Relaxed structures: In0.25Al0.125Ga0.625N/GaN on In0.25Al0.125Ga0.625N(0001)

Each layer is strained to the substrate's lattice, and an alloy is one quasirandom cell.

Bulk In0.25Al0.125Ga0.625N, strained in its (0001) plane (2 Al, 10 Ga, 4 In and 16 N atoms), relaxed in r2SCAN+rVV10:
32
Lattice="6.524 0 0 -3.262 5.6499 0 0 0 10.5946" pbc="T T T"
N 4.91 0.821 0.503
N 1.612 0.841 0.563
N 0.007 3.861 0.615
N 3.252 3.879 0.648
In 3.276 1.859 1.289
Ga -1.612 4.724 1.28
Ga 1.611 4.729 1.282
In -0.018 1.878 1.352
N -1.493 4.747 3.288
N 1.499 4.76 3.256
N 3.28 1.766 3.413
N -0.011 1.921 3.498
Ga 1.644 0.941 4.01
Al 0.024 3.79 3.969
In 3.249 3.791 3.972
Ga 4.885 0.913 4.057
N 0.145 3.752 5.874
N 4.895 0.888 6.04
N 1.637 1.044 5.954
N 3.132 3.734 6.096
Ga 0.015 1.909 6.589
In -1.6 4.698 6.641
Al 1.619 4.689 6.638
Ga 3.252 1.882 6.655
N 1.61 4.691 8.541
N -0.001 1.899 8.577
N 3.252 1.886 8.63
N -1.635 4.694 8.75
Ga 1.615 0.938 9.238
Ga 4.897 0.917 9.173
Ga 0.01 3.772 9.265
Ga 3.234 3.783 9.263

Bulk GaN, strained in its (0001) plane (GaN), relaxed in r2SCAN+rVV10:
{"group": "P6_3mc", "cell": {"a": 3.262, "c": 5.119}, "sites": [["Ga", "2b", "1/3", "2/3", 0.2462], ["N", "2b", "1/3", "2/3", 0.6288]]}

A superlattice of the two layers (3 Al, 38 Ga, 7 In and 48 N atoms), relaxed in r2SCAN:
96
Lattice="6.524 0 0 -3.262 5.6499 0 0 0 31.2495" pbc="T T T"
N 1.621 0.819 0.585
N 4.911 0.821 0.565
N 0.001 3.864 0.637
N 3.269 3.88 0.685
In 3.272 1.857 1.313
Ga -1.604 4.718 1.327
Ga 1.613 4.722 1.304
In -0.002 1.877 1.364
N -1.491 4.743 3.327
N 1.498 4.752 3.277
N 3.279 1.763 3.437
N -0.007 1.918 3.514
Ga 1.645 0.94 4.03
Al 0.027 3.784 3.989
In 3.246 3.787 3.99
Ga 4.886 0.91 4.067
N 0.149 3.749 5.891
N 4.896 0.887 6.05
N 1.638 1.044 5.972
N 3.132 3.733 6.114
Ga 0.015 1.906 6.599
In -1.598 4.696 6.644
Al 1.621 4.69 6.648
Ga 3.255 1.881 6.663
N 1.61 4.696 8.548
N -0.004 1.9 8.584
N 3.253 1.887 8.637
N -1.635 4.695 8.754
Ga 1.614 0.94 9.232
Ga 4.896 0.919 9.181
Ga 0.011 3.774 9.261
Ga 3.232 3.786 9.26
N 1.608 0.848 11.148
N 4.906 0.826 11.108
N 0.006 3.865 11.203
N 3.245 3.884 11.237
Ga -1.616 4.729 11.847
In -0.016 1.885 11.938
In 3.267 1.867 11.874
Ga 1.605 4.73 11.874
N -1.497 4.751 13.839
N 1.492 4.756 13.853
N 3.262 1.776 14
N -0.004 1.932 14.086
Al -0.004 3.805 14.548
In 3.261 3.806 14.547
Ga 1.639 0.921 14.591
Ga 4.88 0.925 14.604
N 1.63 0.931 16.549
N -0.003 3.79 16.47
N 4.891 0.932 16.556
N 3.26 3.774 16.678
Ga -0.001 1.901 17.12
Ga 3.259 1.872 17.171
Ga -1.616 4.711 17.181
Ga 1.611 4.71 17.182
N 0 1.892 19.088
N 3.261 1.877 19.12
N -1.621 4.711 19.127
N 1.619 4.71 19.127
Ga 1.627 0.946 19.714
Ga 4.896 0.946 19.712
Ga -0.001 3.764 19.728
Ga 3.261 3.767 19.704
N 1.628 0.944 21.666
N 4.896 0.944 21.665
N 0 3.764 21.676
N 3.262 3.767 21.662
Ga 0 1.882 22.274
Ga 3.262 1.884 22.263
Ga -1.633 4.71 22.265
Ga 1.633 4.71 22.265
N 0.001 1.88 24.224
N 3.263 1.881 24.217
N -1.631 4.709 24.218
N 1.633 4.71 24.218
Ga 1.633 0.942 24.824
Ga 4.893 0.942 24.826
Ga 0.001 3.766 24.814
Ga 3.263 3.764 24.815
N 1.635 0.941 26.779
N 4.893 0.941 26.782
N 0.002 3.764 26.765
N 3.264 3.761 26.765
Ga 0.003 1.886 27.378
Ga 3.263 1.888 27.389
Ga -1.631 4.7 27.364
Ga 1.634 4.699 27.365
N 0.005 1.888 29.334
N -1.63 4.693 29.311
N 1.636 4.69 29.311
N 3.263 1.891 29.352
Ga 1.628 0.916 29.912
Ga 4.902 0.918 29.901
Ga 0.001 3.778 29.935
Ga 3.267 3.786 29.957

A superlattice of the two layers (4 Al, 38 Ga, 6 In and 48 N atoms), relaxed in r2SCAN:
96
Lattice="6.524 0 0 -3.262 5.6499 0 0 0 31.2495" pbc="T T T"
N 3.28 1.76 0.654
N -0.004 1.921 0.729
N -1.491 4.738 0.713
N 1.503 4.752 0.665
Ga 1.645 0.955 1.311
Al 0.029 3.769 1.316
In 3.248 3.757 1.315
Ga 4.89 0.929 1.351
N 0.147 3.732 3.216
N 4.896 0.894 3.349
N 1.641 1.056 3.264
N 3.137 3.728 3.438
Ga 0.016 1.9 3.923
In -1.595 4.706 3.95
Ga 3.256 1.879 3.985
Al 1.621 4.688 3.956
N 0.001 1.894 5.911
N 1.612 4.695 5.866
N 3.254 1.882 5.963
N -1.632 4.695 6.069
Ga 4.899 0.915 6.505
Ga 1.618 0.934 6.568
Ga 0.012 3.773 6.585
Ga 3.237 3.784 6.583
N 4.911 0.821 8.434
N 1.614 0.841 8.492
N 0.008 3.862 8.537
N 3.254 3.88 8.57
In 3.277 1.863 9.212
Ga -1.611 4.723 9.204
Ga 1.612 4.728 9.207
In -0.016 1.881 9.275
N -1.493 4.745 11.219
N 1.498 4.758 11.187
N 3.28 1.769 11.342
N -0.011 1.924 11.426
Ga 1.644 0.941 11.931
Al 0.023 3.792 11.9
In 3.248 3.793 11.905
Ga 4.885 0.914 11.977
N 0.144 3.756 13.813
N 1.635 1.045 13.877
N 4.896 0.888 13.961
N 3.133 3.739 14.038
Ga 0.012 1.906 14.511
Ga 3.254 1.877 14.568
In -1.599 4.707 14.581
Al 1.618 4.698 14.575
N -0.005 1.895 16.502
N 3.253 1.877 16.538
N 1.607 4.71 16.487
N -1.634 4.711 16.702
Ga 4.89 0.941 17.133
Ga 1.619 0.963 17.181
Ga 0.01 3.76 17.187
Ga 3.23 3.763 17.162
N 4.892 0.942 19.104
N 1.623 0.956 19.134
N 0.007 3.761 19.139
N 3.244 3.764 19.123
Ga -0.007 1.883 19.742
Ga 3.261 1.885 19.729
Ga -1.638 4.709 19.71
Ga 1.628 4.713 19.738
N -0.005 1.883 21.697
N 3.263 1.883 21.688
N -1.634 4.709 21.677
N 1.629 4.712 21.694
Ga 1.631 0.94 22.292
Ga 4.889 0.943 22.303
Ga -0.004 3.77 22.293
Ga 3.262 3.768 22.292
N 1.633 0.941 24.251
N 4.891 0.942 24.26
N -0.001 3.769 24.253
N 3.263 3.767 24.251
Ga 0.002 1.884 24.853
Ga 3.26 1.886 24.862
Ga -1.633 4.708 24.86
Ga 1.633 4.706 24.86
N 0.004 1.883 26.806
N 3.262 1.886 26.824
N -1.632 4.708 26.819
N 1.636 4.705 26.82
Ga 1.628 0.941 27.421
Ga 4.901 0.943 27.41
Ga 0.001 3.763 27.415
Ga 3.266 3.768 27.443
N 1.626 0.942 29.379
N 4.909 0.945 29.361
N 0.003 3.758 29.367
N 3.27 3.769 29.415
Ga 0 1.884 30.004
Ga 3.274 1.858 29.968
Ga -1.601 4.716 29.999
Ga 1.614 4.723 29.974
